Relaxed point defects in Sr2SnO4 (Cmce)

Each is one defect in a periodic cell, named by the atoms that it adds and removes. Nearby atoms may have rearranged, and its site needn't be the most stable one. Unless it was free, the lattice is the bulk crystal's, which may come from another functional.

One interstitial Se atom (O48SeSn12Sr24, charge -2), loosely relaxed in r2SCAN:
85
Lattice="0 0 -11.6118 8.5783 6.2671 -5.8059 8.5783 -6.2671 -5.8059" pbc="T T T"
O 15.777 0.224 -21.671
Sn 14.311 0.015 -20.292
O 14.175 2.048 -20.33
O 12.861 -0.107 -18.885
O 15.76 0.139 -18.85
O 11.317 -2.228 -17.827
Sr 14.445 -1.905 -17.592
Sn 8.572 -6.251 -17.373
Sr 8.699 1.961 -17.417
Sn 11.487 -0.291 -17.348
O 8.747 -4.218 -17.239
O 8.212 4.322 -17.152
Se 11.806 2.079 -16.706
O 12.973 -0.748 -15.983
O 7.241 -0.265 -16.013
O 15.758 -0.294 -15.983
O 10.074 -0.546 -15.862
Sr 5.879 1.826 -14.672
O 8.709 1.962 -14.696
Sr 8.679 -4.442 -14.556
Sr 8.556 4.428 -14.569
Sr 5.804 -1.844 -14.478
Sn 8.62 -0.095 -14.51
Sn 14.298 -0.066 -14.535
O 5.915 4.217 -14.442
Sr 11.516 -1.883 -14.298
O 8.498 -2.111 -14.112
Sr 11.196 1.975 -13.994
O 7.112 0.231 -13.151
O 12.799 0.188 -13.12
O 15.693 0.185 -12.991
O 4.27 0.356 -13.036
O 9.936 0.063 -12.909
Sr 2.888 -1.659 -11.967
O 8.58 4.145 -11.951
O 5.709 -2.013 -11.948
O 11.434 -2.065 -11.717
Sr 6.011 -4.384 -11.624
Sr 8.665 -1.879 -11.608
Sr 14.365 -1.862 -11.588
Sn 5.752 -0.002 -11.629
Sn 8.625 6.163 -11.61
Sn 11.471 -0.016 -11.538
Sr 2.82 1.789 -11.492
Sr 8.505 1.79 -11.512
Sr 14.274 1.811 -11.496
O 8.619 -4.294 -11.362
O 11.482 2.041 -11.423
O 5.848 2.024 -11.323
O 7.229 -0.377 -10.262
O 1.519 -0.217 -10.172
O 12.984 -0.17 -10.218
O 4.374 -0.141 -10.103
O 10.106 -0.072 -10.054
O 8.234 1.927 -9.081
O 5.96 -4.308 -8.965
O 11.245 -4.208 -8.982
O 2.809 2.04 -8.93
Sr 8.589 -4.496 -8.758
Sr 5.657 -1.924 -8.697
Sr 11.379 -1.857 -8.669
Sn 2.909 -0.01 -8.669
Sn 8.574 -0.04 -8.716
Sr 5.754 1.831 -8.749
O 8.706 -2.097 -8.578
Sr 11.447 1.939 -8.606
Sr 8.52 4.31 -8.518
O 5.798 4.188 -8.253
O 3.026 -1.988 -8.248
O 7.065 -0.108 -7.378
O 1.429 0.186 -7.271
O 10.045 3.165 -7.265
O 9.956 0.097 -7.161
O 4.287 0.331 -7.193
Sr 8.628 -1.86 -5.971
O 5.604 -2.045 -5.932
Sn 5.786 0.027 -5.828
Sr 3.021 -1.812 -5.691
Sr 2.788 1.811 -5.727
O 6.045 2.041 -5.668
O 1.471 -0.274 -4.377
O 4.372 0.226 -4.39
O 3.37 -1.898 -3.047
Sn 2.915 0.062 -2.952
O 1.398 0.038 -1.501

One interstitial Se atom (O48SeSn12Sr24), loosely relaxed in r2SCAN:
85
Lattice="0 0 -11.6118 8.5783 6.2671 -5.8059 8.5783 -6.2671 -5.8059" pbc="T T T"
O 15.629 -0.084 -21.882
O 14.313 2.033 -20.465
Sn 14.299 -0.022 -20.328
O 15.822 0.076 -18.976
O 12.96 0.179 -18.776
O 11.527 -2.095 -17.789
Sr 14.197 -1.89 -17.636
Sr 14.431 1.911 -17.606
Sn 11.432 -0.082 -17.414
Sr 8.641 1.82 -17.392
O 8.6 -4.212 -17.219
O 11.197 1.945 -17.237
O 15.642 -0.579 -16.083
O 9.923 -0.363 -16.053
O 7.094 -0.173 -15.899
O 12.757 -0.389 -15.839
O 8.665 2.019 -14.863
Sr 8.555 -4.435 -14.615
Sr 5.749 1.82 -14.584
Sr 11.323 1.894 -14.649
Sr 5.711 -1.846 -14.51
Sn 14.311 -0.389 -14.525
Sn 8.591 -0.011 -14.523
Sr 8.59 4.404 -14.506
Sr 11.261 -1.882 -14.364
O 5.757 4.2 -14.387
O 8.578 -2.049 -14.185
O 11.244 4.298 -14.245
O 4.393 0.194 -13.163
O 10.116 0.191 -13.157
O 15.862 0.223 -13.236
O 7.261 0.35 -13.02
O 13.016 -0.152 -12.924
O 5.898 -1.968 -12.05
O 8.809 4.192 -11.979
O 11.283 -2.093 -11.743
Sn 5.755 0.019 -11.666
Sr 2.909 -1.919 -11.59
Sr 8.552 -1.886 -11.611
Sn 11.457 -0.041 -11.627
Sr 2.903 1.818 -11.552
Sn 8.569 6.192 -11.601
Sr 14.338 -1.911 -11.543
Sr 8.654 1.848 -11.533
Sr 14.247 1.826 -11.472
O 5.662 2.047 -11.379
O 11.571 2.012 -11.434
O 8.405 -4.313 -11.289
O 9.944 -0.085 -10.272
O 4.23 -0.179 -10.235
O 12.773 -0.176 -10.051
O 1.332 -0.12 -10.099
O 7.103 -0.11 -10.12
O 4.757 -3.395 -9.855
O 2.903 2.06 -8.996
O 8.677 2.042 -8.926
Sr 8.864 -4.427 -8.767
Sr 5.695 1.797 -8.84
Sr 11.444 1.803 -8.759
Se 5.92 -4.187 -8.717
Sr 11.386 -1.862 -8.699
Sn 2.799 0.045 -8.702
Sn 8.61 0.014 -8.733
O 8.689 -2.025 -8.573
Sr 5.658 -1.502 -8.599
Sr 8.636 4.382 -8.567
O 5.96 3.988 -8.229
O 10.083 0.081 -7.343
O 4.319 0.173 -7.303
O 7.187 0.194 -7.235
O 1.468 0.361 -7.176
O 5.783 -2.027 -6.01
Sr 8.511 -1.863 -5.967
O 8.542 4.233 -5.974
Sr 2.819 -1.864 -5.922
Sn 8.576 -6.25 -5.834
Sn 5.717 -0.002 -5.78
Sr 2.924 1.808 -5.703
O 5.622 2.001 -5.495
O 4.21 -0.255 -4.422
O 1.371 -0.215 -4.268
O 2.854 1.992 -3.146
Sn 2.889 -0.069 -2.887
O 2.918 -2.095 -2.593
O 1.552 0.114 -1.352

One interstitial Se atom (O48SeSn12Sr24, charge +2), loosely relaxed in r2SCAN:
85
Lattice="0 0 -11.6118 8.5783 6.2671 -5.8059 8.5783 -6.2671 -5.8059" pbc="T T T"
O 15.655 -0.172 -21.803
Sn 14.277 0.051 -20.289
O 14.209 -1.996 -20.095
O 15.814 0.148 -18.95
O 13.005 0.311 -18.69
O 11.529 -1.983 -17.621
Sr 14.284 -1.807 -17.507
Sn 11.463 0.098 -17.419
Sr 8.57 1.859 -17.361
Sr 14.428 1.879 -17.313
O 11.206 2.052 -16.997
O 9.725 -0.414 -16.293
O 15.605 -0.176 -16.092
Se 10.256 -2.232 -15.869
O 7.018 -0.249 -15.846
O 12.679 -0.159 -15.756
O 11.261 -4.08 -14.95
Sr 8.481 -4.5 -14.654
O 5.798 -4.176 -14.737
O 8.602 1.998 -14.729
O 14.258 2.062 -14.69
Sn 8.59 -0.014 -14.517
Sn 14.322 0.02 -14.516
Sr 5.769 1.866 -14.546
Sr 11.531 1.894 -14.473
Sr 8.585 4.443 -14.469
O 8.791 -2.089 -14.414
Sr 5.596 -1.821 -14.42
Sr 12.012 -1.995 -13.848
O 10.221 0.046 -13.257
O 15.862 0.111 -13.216
O 4.422 0.193 -13.18
O 7.321 -0.025 -12.955
O 13.071 0.078 -12.844
O 8.671 4.256 -11.895
O 5.615 -2.039 -11.771
Sr 2.988 1.804 -11.734
Sn 8.582 -6.25 -11.615
Sr 2.818 -1.838 -11.604
Sr 8.63 -1.826 -11.575
Sn 5.746 -0.011 -11.63
Sn 17.135 0.011 -11.627
Sn 11.448 0.065 -11.582
Sr 8.583 1.879 -11.587
O 11.433 -2.019 -11.51
Sr 14.427 -1.823 -11.535
Sr 14.282 1.87 -11.538
O 5.826 2.046 -11.529
O 11.425 2.101 -11.527
O 8.522 -4.209 -11.336
O 4.201 -0.007 -10.266
O 9.882 -0.009 -10.31
O 7.061 -0.179 -10.082
O 1.312 -0.131 -10.077
O 12.742 -0.002 -10.004
O 8.52 2.082 -8.961
Sr 5.882 1.837 -8.88
Sr 11.427 1.89 -8.833
Sr 8.615 -4.425 -8.74
Sr 5.575 -1.793 -8.733
Sr 11.41 -1.81 -8.721
Sn 2.837 0.129 -8.738
Sn 8.596 0.05 -8.73
O 8.664 -1.999 -8.587
Sr 8.544 4.451 -8.624
O 2.937 -1.924 -8.51
O 5.828 4.215 -8.48
O 10.168 0.226 -7.411
O 4.331 0.483 -7.366
O 7.199 0.213 -7.214
O 1.511 0.293 -7.189
O 5.6 -1.951 -6.164
Sr 8.158 -1.904 -6.145
O 8.557 4.23 -5.983
Sr 2.826 -1.783 -5.936
Sn 5.67 0.087 -5.816
O 8.303 -4.246 -5.719
Sr 2.8 1.82 -5.572
O 5.79 2.084 -5.459
O 4.152 -0.125 -4.465
O 1.332 -0.138 -4.252
O 2.804 2.042 -3.013
Sn 2.852 -0.015 -2.886
O 2.918 -2.035 -2.638
O 1.542 0.138 -1.323

One interstitial Se atom (O48SeSn12Sr24, charge +4), loosely relaxed in r2SCAN:
85
Lattice="0 0 -11.6118 8.5783 6.2671 -5.8059 8.5783 -6.2671 -5.8059" pbc="T T T"
O 15.729 -0.061 -21.773
O 14.196 2.108 -20.552
Sn 14.284 0.063 -20.295
O 14.343 -1.982 -20.125
O 12.748 0.087 -18.901
O 15.8 0.362 -18.945
O 11.154 -2.087 -17.701
Sr 14.4 -1.766 -17.553
O 8.668 -4.268 -17.353
Sn 11.361 -0.126 -17.394
Sr 8.362 1.805 -17.19
O 11.836 2.014 -16.852
Se 13.567 1.926 -16.682
O 12.859 -0.351 -16.01
O 7.074 -0.195 -15.893
O 15.71 -0.151 -15.911
O 9.998 0.029 -15.863
O 13.854 1.995 -14.974
Sr 8.878 -4.567 -14.9
Sr 5.403 -1.779 -14.872
O 8.727 -2.22 -14.466
Sn 14.256 -0.176 -14.51
Sr 5.689 1.876 -14.544
Sr 11.376 -1.9 -14.396
Sn 8.488 -0.187 -14.414
O 8.34 1.886 -14.368
Sr 8.486 4.441 -14.43
Sr 11.184 1.816 -14.283
O 4.349 -0.017 -13.102
O 12.784 0.157 -13.145
O 15.636 0.335 -13.11
O 7.025 -0.78 -12.953
Sr 6.994 -3.416 -12.865
O 9.86 0.004 -12.896
O 8.501 4.302 -11.888
O 11.469 -2.04 -11.677
Sr 2.791 -1.788 -11.689
Sr 2.793 1.815 -11.666
O 5.907 2.054 -11.668
Sn 8.555 -6.202 -11.596
Sr 14.276 -1.862 -11.606
Sn 11.458 0.011 -11.586
Sn 5.761 0.068 -11.64
Sr 8.583 1.916 -11.567
Sr 14.253 1.806 -11.516
O 11.369 2.057 -11.543
O 8.7 -4.163 -11.299
O 5.302 -2.676 -11.232
Sr 8.92 -1.756 -11.235
O 4.313 -0.182 -10.273
O 1.429 -0.254 -10.216
O 7.132 -0.26 -10.164
O 12.931 -0.068 -10.206
O 10.136 -0.056 -9.991
O 2.862 2 -9.078
O 8.417 2.056 -9.04
Sn 2.876 -0.024 -8.755
Sr 5.754 1.822 -8.82
Sr 11.463 1.819 -8.825
Sr 8.71 -4.437 -8.697
Sr 8.56 4.393 -8.652
Sr 5.653 -1.761 -8.626
Sr 11.494 -1.847 -8.649
Sn 8.6 0.085 -8.63
O 2.89 -2.052 -8.506
O 8.684 -1.973 -8.495
O 5.729 4.126 -8.368
O 4.352 0.207 -7.362
O 1.465 0.185 -7.257
O 7.159 0.135 -7.211
O 9.962 0.547 -7.099
O 5.656 -2.04 -5.975
O 8.449 4.184 -6.018
Sr 8.539 -1.871 -5.858
Sr 2.771 -1.793 -5.922
Sn 8.516 6.216 -5.862
Sn 5.683 0.025 -5.83
Sr 2.848 1.81 -5.723
O 5.741 2.037 -5.506
O 4.151 -0.093 -4.477
O 1.375 -0.174 -4.333
O 2.851 2.01 -2.978
Sn 2.818 -0.029 -2.917
O 2.877 -2.073 -2.744
O 1.413 0.013 -1.455

One interstitial Se atom (O48SeSn12Sr24, charge -1, atomic moments summing to 0.8 μB), loosely relaxed in r2SCAN:
85
Lattice="0 0 -11.6118 8.5783 6.2671 -5.8059 8.5783 -6.2671 -5.8059" pbc="T T T"
O 15.79 0.148 -21.66
O 14.186 2.047 -20.386
Sn 14.316 0.001 -20.285
O 12.839 -0.048 -18.9
O 15.719 0.151 -18.809
O 11.425 -2.251 -17.829
Sr 14.434 -1.892 -17.567
Sn 8.567 -6.245 -17.375
Sn 11.469 -0.316 -17.376
Sr 8.543 1.885 -17.374
Sr 14.521 1.881 -17.414
O 8.774 -4.226 -17.193
Se 11.61 2.132 -16.915
O 12.972 -0.586 -15.993
O 7.239 -0.235 -16.019
O 10.084 -0.574 -15.872
O 15.821 -0.329 -15.904
O 14.391 1.969 -14.841
Sr 5.846 1.824 -14.654
O 8.736 1.954 -14.746
Sr 8.576 4.403 -14.559
Sr 8.657 -4.439 -14.539
Sr 5.778 -1.831 -14.471
Sn 8.629 -0.096 -14.512
Sn 14.323 -0.056 -14.519
O 5.899 4.21 -14.423
Sr 11.55 -1.887 -14.309
O 8.455 -2.102 -14.12
Sr 11.313 1.928 -14.082
O 12.835 0.153 -13.087
O 7.132 0.257 -13.143
O 15.7 0.291 -13.001
O 4.288 0.365 -13.049
O 9.963 0.071 -12.942
O 8.579 4.154 -11.976
O 5.706 -1.986 -11.916
Sr 3.001 -1.533 -11.884
O 11.429 -2.074 -11.724
Sr 8.644 -1.874 -11.615
Sr 14.329 -1.851 -11.595
Sn 5.781 0.04 -11.627
Sn 11.467 -0.03 -11.551
Sn 8.614 6.165 -11.605
Sr 2.818 1.794 -11.476
Sr 8.554 1.81 -11.506
Sr 14.267 1.809 -11.474
O 8.585 -4.293 -11.361
O 11.48 2.033 -11.447
O 5.869 2.05 -11.297
O 1.512 -0.263 -10.181
O 7.24 -0.302 -10.242
O 12.96 -0.161 -10.196
O 4.374 -0.117 -10.113
O 10.106 -0.088 -10.057
O 11.241 -4.218 -8.994
O 8.365 1.972 -9
O 2.799 2.034 -8.925
Sr 8.594 -4.492 -8.785
Sr 5.686 -1.894 -8.685
Sr 11.394 -1.873 -8.68
Sn 2.899 -0.014 -8.672
Sn 8.589 -0.039 -8.705
Sr 5.784 1.833 -8.743
Sr 11.51 1.886 -8.687
O 8.631 -2.099 -8.577
Sr 8.599 4.313 -8.419
O 3.024 -2.005 -8.289
O 5.796 4.197 -8.275
O 7.082 -0.022 -7.352
O 1.416 0.177 -7.278
O 9.942 0.024 -7.151
O 4.284 0.301 -7.203
O 10.217 3.013 -7.033
O 5.631 -2.052 -5.955
Sr 8.587 -1.878 -5.955
Sn 5.764 0.015 -5.825
Sr 2.989 -1.819 -5.734
Sr 2.798 1.804 -5.74
O 8.189 4.312 -5.737
O 5.954 2.045 -5.641
O 1.482 -0.267 -4.394
O 4.373 0.148 -4.37
O 3.266 -1.929 -2.996
Sn 2.905 0.057 -2.957
O 1.41 0.002 -1.494

One interstitial Se atom (O48SeSn12Sr24, charge +1, atomic moments summing to 0.8 μB), loosely relaxed in r2SCAN:
85
Lattice="0 0 -11.6118 8.5783 6.2671 -5.8059 8.5783 -6.2671 -5.8059" pbc="T T T"
O 15.686 -0.091 -21.793
O 14.246 2.089 -20.63
Sn 14.308 0.071 -20.285
O 14.46 -1.965 -20.107
O 15.782 0.308 -18.888
O 12.919 0.344 -18.768
O 12.311 -2.858 -18.425
Sr 14.453 -1.873 -17.502
Se 11.136 -2.062 -17.399
Sn 11.415 0.433 -17.413
Sr 14.444 1.878 -17.257
O 8.551 -4.249 -17.229
Sr 8.462 1.887 -17.232
O 11.41 2.287 -16.817
O 9.883 -0.223 -16.128
O 15.643 -0.195 -15.999
O 12.742 -0.184 -15.916
O 7.027 -0.122 -15.833
O 8.612 2.025 -14.654
O 14.228 2.039 -14.688
Sr 8.62 -4.424 -14.631
Sn 8.588 -0.021 -14.511
Sn 14.272 -0.007 -14.507
Sr 5.694 1.88 -14.471
Sr 5.687 -1.825 -14.401
Sr 11.451 1.907 -14.375
Sr 8.526 4.439 -14.44
O 8.571 -2.06 -14.313
Sr 11.477 -1.865 -14.286
O 14.236 -2.044 -14.248
O 10.091 0.064 -13.128
O 4.347 0.168 -13.076
O 15.763 0.185 -13.122
O 7.247 0.114 -12.969
O 12.916 0.117 -12.976
O 5.683 -2.062 -11.859
O 8.519 4.253 -11.896
O 11.412 -2.046 -11.683
Sr 2.904 -1.803 -11.708
Sr 8.603 -1.832 -11.685
Sn 8.569 -6.242 -11.571
Sr 14.312 -1.819 -11.626
Sn 5.792 -0.053 -11.553
Sn 11.432 0.016 -11.594
Sr 14.297 1.821 -11.556
Sr 8.572 1.858 -11.559
O 11.43 2.062 -11.487
Sr 2.894 1.462 -11.435
O 5.912 1.969 -11.312
O 8.556 -4.206 -11.235
O 9.958 -0.066 -10.191
O 1.406 -0.236 -10.112
O 4.272 -0.189 -10.149
O 12.832 -0.133 -10.101
O 7.138 -0.418 -10.028
O 8.333 2.063 -9.054
Sr 11.403 -1.889 -8.929
Sr 11.545 1.893 -8.918
O 2.8 2.02 -8.908
Sr 5.769 1.845 -8.781
Sr 8.663 -4.379 -8.665
Sr 5.602 -1.834 -8.584
Sn 2.851 -0.005 -8.638
Sn 8.605 0.075 -8.642
Sr 8.515 4.414 -8.606
O 2.932 -2.004 -8.331
O 8.889 -1.936 -8.255
O 4.346 0.251 -7.271
O 10.066 0.706 -7.298
O 1.459 0.21 -7.167
O 7.203 0.183 -7.135
O 5.704 -2.018 -6.019
O 8.445 4.223 -6.022
Sr 8.198 -1.868 -5.779
Sr 2.815 -1.817 -5.821
Sn 5.68 0.054 -5.758
Sn 8.546 6.243 -5.797
Sr 2.866 1.824 -5.729
O 5.685 2.079 -5.468
O 4.201 -0.196 -4.399
O 1.345 -0.281 -4.276
O 2.741 1.984 -3.238
Sn 2.844 -0.025 -2.901
O 2.909 -2.053 -2.645
O 1.464 0.098 -1.388

One interstitial Se atom (O48SeSn12Sr24, charge +3, atomic moments summing to 0.8 μB), loosely relaxed in r2SCAN:
85
Lattice="0 0 -11.6118 8.5783 6.2671 -5.8059 8.5783 -6.2671 -5.8059" pbc="T T T"
O 15.654 -0.094 -21.797
Sn 14.256 0.05 -20.281
O 14.213 -2 -20.161
O 15.775 0.061 -18.912
O 12.962 0.272 -18.702
O 11.561 -2.027 -17.654
Sr 14.271 -1.802 -17.534
Sn 8.575 -6.231 -17.405
Sn 11.442 0.041 -17.388
Sr 8.581 1.865 -17.352
O 8.434 -4.189 -17.277
Sr 14.392 1.867 -17.322
O 11.236 2.026 -17.03
O 9.753 -0.377 -16.22
O 15.637 -0.228 -16.059
O 7.048 -0.332 -15.877
Se 10.165 -2.446 -15.847
O 12.693 -0.204 -15.749
O 11.046 -3.887 -15.104
O 5.817 -4.169 -14.653
O 8.521 1.998 -14.686
O 14.265 2.049 -14.737
Sr 8.407 -4.574 -14.541
Sn 8.597 -0.011 -14.533
Sn 14.341 0.021 -14.506
Sr 5.781 1.86 -14.54
Sr 11.555 1.88 -14.485
Sr 8.533 4.419 -14.487
O 9.009 -2.168 -14.397
Sr 5.558 -1.813 -14.418
Sr 11.985 -1.872 -13.875
O 10.195 0.071 -13.238
O 4.418 0.174 -13.185
O 15.852 0.203 -13.163
O 7.304 -0.219 -13.004
O 13.057 0.119 -12.858
Sr 3.006 1.806 -11.853
O 8.733 4.249 -11.926
O 5.502 -2.025 -11.65
Sr 2.834 -1.849 -11.601
Sn 5.749 -0.005 -11.639
Sn 11.453 0.083 -11.571
Sr 8.604 1.874 -11.62
O 5.911 2.044 -11.622
Sn 8.583 6.258 -11.612
O 11.453 -2.009 -11.53
Sr 8.653 -1.835 -11.518
Sr 14.413 -1.824 -11.499
Sr 14.285 1.882 -11.528
O 11.44 2.107 -11.509
O 8.49 -4.231 -11.384
O 9.909 -0.01 -10.28
O 4.195 0.166 -10.235
O 7.085 -0.133 -10.119
O 1.328 -0.124 -10.039
O 12.747 0.025 -10.005
Sr 5.933 1.861 -8.883
O 8.564 2.098 -8.948
Sr 8.612 -4.431 -8.776
Sr 5.621 -1.816 -8.8
Sr 11.389 1.876 -8.787
Sr 11.427 -1.797 -8.703
Sn 2.846 0.067 -8.722
Sn 8.592 0.065 -8.739
O 8.597 -2 -8.65
Sr 8.561 4.466 -8.589
O 2.994 -1.947 -8.52
O 5.82 4.226 -8.395
O 10.108 0.156 -7.362
O 4.287 0.621 -7.382
O 7.17 0.241 -7.247
O 1.51 0.348 -7.218
O 5.598 -1.93 -6.226
Sr 8.18 -1.834 -6.202
Sr 2.815 -1.81 -5.921
O 8.53 4.254 -5.933
Sn 5.665 0.09 -5.834
Sr 2.82 1.834 -5.556
O 5.818 2.065 -5.434
O 4.162 -0.139 -4.474
O 1.341 -0.122 -4.266
O 2.803 2.036 -3
Sn 2.851 -0.028 -2.897
O 2.908 -2.043 -2.646
O 1.527 0.105 -1.336
